Relaxed crystal structures

Bi4MgTe7 (P-3m1), relaxed in HSEsol:
{"group": "P-3m1", "cell": {"a": 4.332, "c": 23.982}, "sites": [["Bi", "2d", "1/3", "2/3", 0.1529], ["Bi", "2d", "1/3", "2/3", 0.4156], ["Mg", "1a", 0, 0, 0], ["Te", "1b", 0, 0, 0.5], ["Te", "2c", 0, 0, 0.2234], ["Te", "2d", "1/3", "2/3", 0.6556], ["Te", "2d", "1/3", "2/3", 0.9336]]}

Sc2Te3 (R-3m), relaxed in HSE06:
{"group": "R-3m", "cell": {"a": 4.137, "c": 31.918}, "sites": [["Sc", "6c", 0, 0, 0.3932], ["Te", "3a", 0, 0, 0], ["Te", "6c", 0, 0, 0.2259]]}
